Relaxed structures: Fd-3m C(100) on I-42m Cu2CdSnS4(001)

5 cells of C(100) on 1 of Cu2CdSnS4(001), with [031] along [100]; the film is strained by −1.2% and −1.2% in the plane and +0.3% along its normal. The learned potential PET-MAD placed the film on the substrate, for up to three pairs of terminations. DFT then relaxed up to 6 Å on each side of the interface, with the rest of the substrate held and the rest of the film rigid, and the same atoms of each slab alone.

The interface (C80Cd5Cu10H10S20Sn5), relaxed in r2SCAN+rVV10:
130
Lattice="5.559 0 0 0 5.559 0 0 0 56" pbc="T T F"
Cu 0.001 2.786 7.142
S 4.006 1.345 7.222
S 1.565 4.215 7.221
Cd 0.002 0 8.727
Sn 2.784 2.78 8.756
S 1.438 1.434 10.284
S 4.131 4.121 10.283
Cu 0.003 2.775 11.458
Cu 2.784 5.553 11.455
S 4.217 1.342 12.655
S 1.342 4.217 12.655
Sn 0 0 14.175
Cd 2.78 2.78 14.175
S 1.342 1.342 15.695
S 4.217 4.217 15.695
Cu 2.78 0 16.889
Cu 0 2.78 16.889
S 4.122 1.437 18.084
S 1.437 4.122 18.084
Cd 0 0 19.603
Sn 2.78 2.78 19.603
S 1.437 1.437 21.123
S 4.122 4.122 21.123
Cu 2.78 0 22.317
Cu 0 2.78 22.317
S 4.217 1.342 23.512
S 1.342 4.217 23.512
Sn 0 0 25.032
Cd 2.78 2.78 25.032
S 1.342 1.342 26.551
S 4.217 4.217 26.551
Cu 5.553 2.777 27.748
Cu 2.776 5.553 27.762
S 4.133 1.428 28.934
S 1.427 4.113 28.934
Cd 0.085 0.058 30.484
Sn 2.795 2.778 30.459
S 4.014 4.291 31.853
S 1.485 1.491 32.052
Cu 0.08 3.142 32.938
C 1.216 3.854 34.307
C 4.288 2.618 34.443
C 5.308 0.333 34.53
C 2.959 1.968 34.479
C 4.063 5.274 34.524
C 1.944 2.867 35.139
C 0.777 4.986 35.147
C 3.087 0.645 35.184
C 5.162 1.658 35.231
C 4.131 3.923 35.221
C 1.906 0.058 36.023
C 0.786 2.228 36.045
C 2.993 3.449 36.134
C 4.123 1.158 36.236
C 5.26 4.4 36.154
C 4.688 0.01 37.045
C 1.351 1.144 36.957
C 3.558 2.288 37.043
C 0.257 3.334 37.01
C 2.443 4.518 36.997
C 0.244 0.586 37.898
C 2.448 1.71 37.899
C 4.686 2.814 37.916
C 1.349 3.928 37.9
C 3.564 5.038 37.913
C 3.015 0.592 38.797
C 5.239 1.704 38.797
C 1.903 2.816 38.797
C 4.127 3.928 38.797
C 0.791 5.039 38.797
C 1.903 0.036 39.689
C 4.127 1.148 39.689
C 0.791 2.26 39.689
C 3.015 3.372 39.689
C 5.239 4.483 39.689
C 4.683 0.036 40.582
C 1.347 1.148 40.582
C 3.571 2.26 40.582
C 0.236 3.372 40.582
C 2.459 4.483 40.582
C 0.236 0.592 41.474
C 2.459 1.704 41.474
C 4.683 2.816 41.474
C 1.347 3.928 41.474
C 3.571 5.039 41.474
C 3.015 0.592 42.367
C 5.239 1.704 42.367
C 1.903 2.816 42.367
C 4.127 3.928 42.367
C 0.791 5.039 42.367
C 1.903 0.036 43.26
C 4.127 1.148 43.26
C 0.791 2.26 43.26
C 3.015 3.372 43.26
C 5.239 4.483 43.26
C 4.683 0.036 44.148
C 1.347 1.148 44.148
C 3.571 2.26 44.148
C 0.235 3.371 44.148
C 2.459 4.483 44.148
C 0.235 0.592 45.039
C 2.459 1.704 45.039
C 4.683 2.816 45.039
C 1.347 3.927 45.039
C 3.571 5.039 45.039
C 3.013 0.591 45.925
C 5.237 1.703 45.925
C 1.901 2.815 45.925
C 4.125 3.927 45.925
C 0.789 5.038 45.925
C 1.899 0.035 46.826
C 4.122 1.146 46.826
C 0.787 2.258 46.826
C 3.011 3.37 46.826
C 5.234 4.482 46.826
C 4.814 0.103 47.664
C 1.479 1.214 47.664
C 3.702 2.326 47.664
C 0.367 3.438 47.664
C 2.591 4.55 47.664
H 0.157 0.55 47.911
H 2.381 1.662 47.911
H 4.604 2.773 47.911
H 1.269 3.885 47.911
H 3.493 4.997 47.911
H 1.139 1.043 48.687
H 3.363 2.155 48.687
H 0.027 3.267 48.687
H 2.251 4.378 48.687
H 4.475 5.49 48.687

The strained slab of Fd-3m C(100) alone (C80H10), relaxed in r2SCAN+rVV10:
90
Lattice="5.559 0 0 0 5.559 0 0 0 28" pbc="T T F"
C 1.191 3.871 6.792
C 5.255 0.341 6.993
C 2.918 1.991 6.978
C 4.155 2.598 6.988
C 4.02 5.285 6.984
C 1.901 2.901 7.626
C 0.739 4.999 7.613
C 3.054 0.658 7.669
C 5.125 1.673 7.676
C 4.088 3.938 7.68
C 1.871 0.074 8.501
C 0.747 2.255 8.508
C 2.951 3.471 8.623
C 5.221 4.41 8.623
C 4.088 1.164 8.713
C 1.315 1.165 9.427
C 4.657 0.029 9.52
C 3.529 2.306 9.524
C 0.22 3.349 9.483
C 2.407 4.537 9.482
C 0.211 0.603 10.375
C 2.415 1.728 10.375
C 4.653 2.831 10.396
C 1.313 3.945 10.379
C 3.532 5.058 10.391
C 2.981 0.61 11.275
C 5.204 1.721 11.275
C 1.869 2.833 11.275
C 4.092 3.945 11.275
C 0.757 5.057 11.275
C 1.869 0.054 12.167
C 4.092 1.165 12.167
C 0.757 2.277 12.167
C 2.981 3.389 12.167
C 5.204 4.501 12.167
C 4.648 0.054 13.06
C 1.313 1.165 13.06
C 3.537 2.277 13.06
C 0.201 3.389 13.06
C 2.425 4.501 13.06
C 0.201 0.61 13.952
C 2.425 1.721 13.952
C 4.648 2.833 13.952
C 1.313 3.945 13.952
C 3.537 5.057 13.952
C 2.981 0.61 14.845
C 5.204 1.721 14.845
C 1.869 2.833 14.845
C 4.092 3.945 14.845
C 0.757 5.057 14.845
C 1.869 0.054 15.738
C 4.092 1.165 15.738
C 0.757 2.277 15.738
C 2.981 3.389 15.738
C 5.204 4.501 15.738
C 4.648 0.053 16.626
C 1.313 1.165 16.626
C 3.536 2.277 16.626
C 0.201 3.389 16.626
C 2.425 4.5 16.626
C 0.201 0.609 17.517
C 2.424 1.721 17.517
C 4.648 2.833 17.517
C 1.313 3.945 17.517
C 3.536 5.056 17.517
C 2.978 0.609 18.403
C 5.202 1.72 18.403
C 1.867 2.832 18.403
C 4.09 3.944 18.403
C 0.755 5.056 18.403
C 1.864 0.052 19.304
C 4.088 1.164 19.304
C 0.752 2.275 19.304
C 2.976 3.387 19.304
C 5.2 4.499 19.304
C 4.78 0.12 20.142
C 1.444 1.232 20.142
C 3.668 2.344 20.142
C 0.332 3.455 20.142
C 2.556 4.567 20.142
H 0.123 0.567 20.389
H 2.346 1.679 20.389
H 4.57 2.791 20.389
H 1.234 3.902 20.389
H 3.458 5.014 20.389
H 1.105 1.06 21.165
H 3.328 2.172 21.165
H 5.552 3.284 21.165
H 2.216 4.396 21.165
H 4.44 5.508 21.165
